Relaxed structures: NbVI6

One point defect at a time was put into NbVI6: I interstitial; H interstitial; Ar interstitial. The perfect cell has 24 atoms. Its lattice was held, and the atoms relaxed.

NbVI6 (P-31m), spin-polarized, relaxed in LDA (SIESTA) (doubtful):
{"group": "P-31m", "cell": {"a": 6.742, "c": 6.312}, "sites": [["I", "6k", 0, 0.332, 0.2542], ["Nb", "1a", 0, 0, 0], ["V", "1b", 0, 0, 0.5]]}

A neutral I interstitial in NbVI6 (P-31m), 24-atom cell, spin-polarized, relaxed in r2SCAN+D3(BJ) (our DFT code):
{"group": "R32", "cell": {"a": 12.383, "c": 19.559}, "sites": [["I", "3b", 0, 0, 0.5], ["I", "18f", 0.0751, 0.56, 0.0822], ["I", "18f", 0.0932, 0.5334, 0.4089], ["I", "18f", 0.0976, 0.8867, 0.0899], ["Nb", "9e", 0, 0.6413, 0.5], ["V", "9d", 0, 0.689, 0]]}

A neutral I interstitial in NbVI6 (P-31m), 24-atom cell, spin-polarized, relaxed in rVV10 (our DFT code) (doubtful):
{"group": "R32", "cell": {"a": 12.236, "c": 19.641}, "sites": [["I", "3b", 0, 0, 0.5], ["I", "18f", 0.073, 0.5532, 0.082], ["I", "18f", 0.0997, 0.5362, 0.4072], ["I", "18f", 0.1001, 0.8885, 0.087], ["Nb", "9e", 0, 0.6403, 0.5], ["V", "9d", 0, 0.6835, 0]]}

A neutral I interstitial in NbVI6 (P-31m), 24-atom cell, spin-polarized, relaxed in r2SCAN+D3(BJ)-ATM (our DFT code):
{"group": "R32", "cell": {"a": 12.44, "c": 19.607}, "sites": [["I", "3a", 0, 0, 0], ["I", "18f", 0.0753, 0.5612, 0.5821], ["I", "18f", 0.0921, 0.5332, 0.9091], ["I", "18f", 0.0969, 0.886, 0.5901], ["Nb", "9d", 0, 0.6413, 0], ["V", "9e", 0, 0.6894, 0.5]]}

A neutral H interstitial in NbVI6 (P-31m), 24-atom cell, spin-polarized, relaxed in r2SCAN+D3(BJ) (our DFT code):
{"group": "R32", "cell": {"a": 12.383, "c": 19.559}, "sites": [["H", "3b", 0, 0, 0.5], ["I", "18f", 0.1053, 0.8785, 0.4176], ["I", "18f", 0.1058, 0.8798, 0.0842], ["I", "18f", 0.1058, 0.559, 0.4167], ["Nb", "9e", 0, 0.6661, 0.5], ["V", "9d", 0, 0.6673, 0]]}

A neutral H interstitial in NbVI6 (P-31m), 24-atom cell, spin-polarized, relaxed in rVV10 (our DFT code):
{"group": "R32", "cell": {"a": 12.236, "c": 19.641}, "sites": [["H", "3b", 0, 0, 0.5], ["I", "18f", 0.1071, 0.5557, 0.4151], ["I", "18f", 0.1073, 0.8837, 0.083], ["I", "18f", 0.1073, 0.8817, 0.4167], ["Nb", "9e", 0, 0.6653, 0.5], ["V", "9d", 0, 0.6678, 0]]}

A neutral H interstitial in NbVI6 (P-31m), 24-atom cell, spin-polarized, relaxed in r2SCAN+D3(BJ)-ATM (our DFT code):
{"group": "R32", "cell": {"a": 12.44, "c": 19.607}, "sites": [["H", "3a", 0, 0, 0], ["I", "18f", 0.1047, 0.8776, 0.9176], ["I", "18f", 0.1053, 0.5595, 0.9168], ["I", "18f", 0.1053, 0.8788, 0.5843], ["Nb", "9d", 0, 0.6662, 0], ["V", "9e", 0, 0.6672, 0.5]]}

A neutral H interstitial in NbVI6 (P-31m), 24-atom cell, spin-polarized, relaxed in LDA (SIESTA):
{"group": "R32", "cell": {"a": 11.677, "c": 18.936}, "sites": [["H", "3a", 0, 0, 0], ["I", "18f", 0.1088, 0.8865, 0.9177], ["I", "18f", 0.109, 0.8883, 0.5824], ["I", "18f", 0.1097, 0.2236, 0.2474], ["Nb", "9d", 0, 0.6641, 0], ["V", "9e", 0, 0.6677, 0.5]]}

A neutral Ar interstitial in NbVI6 (P-31m), 24-atom cell, spin-polarized, relaxed in r2SCAN+D3(BJ) (our DFT code):
{"group": "R32", "cell": {"a": 12.383, "c": 19.559}, "sites": [["Ar", "3b", 0, 0, 0.5], ["I", "18f", 0.0815, 0.5526, 0.0817], ["I", "18f", 0.0985, 0.5455, 0.4133], ["I", "18f", 0.1021, 0.8837, 0.0869], ["Nb", "9e", 0, 0.6542, 0.5], ["V", "9d", 0, 0.6794, 0]]}

A neutral Ar interstitial in NbVI6 (P-31m), 24-atom cell, spin-polarized, relaxed in rVV10 (our DFT code) (doubtful):
{"group": "R32", "cell": {"a": 12.236, "c": 19.641}, "sites": [["Ar", "3b", 0, 0, 0.5], ["I", "18f", 0.0828, 0.5483, 0.0805], ["I", "18f", 0.1037, 0.5479, 0.4123], ["I", "18f", 0.1052, 0.8865, 0.0846], ["Nb", "9e", 0, 0.6556, 0.5], ["V", "9d", 0, 0.6761, 0]]}

A neutral Ar interstitial in NbVI6 (P-31m), 24-atom cell, spin-polarized, relaxed in r2SCAN+D3(BJ)-ATM (our DFT code):
{"group": "R32", "cell": {"a": 12.44, "c": 19.607}, "sites": [["Ar", "3a", 0, 0, 0], ["I", "18f", 0.0812, 0.5536, 0.5818], ["I", "18f", 0.0974, 0.5451, 0.9133], ["I", "18f", 0.1013, 0.883, 0.5872], ["Nb", "9d", 0, 0.6538, 0], ["V", "9e", 0, 0.6799, 0.5]]}
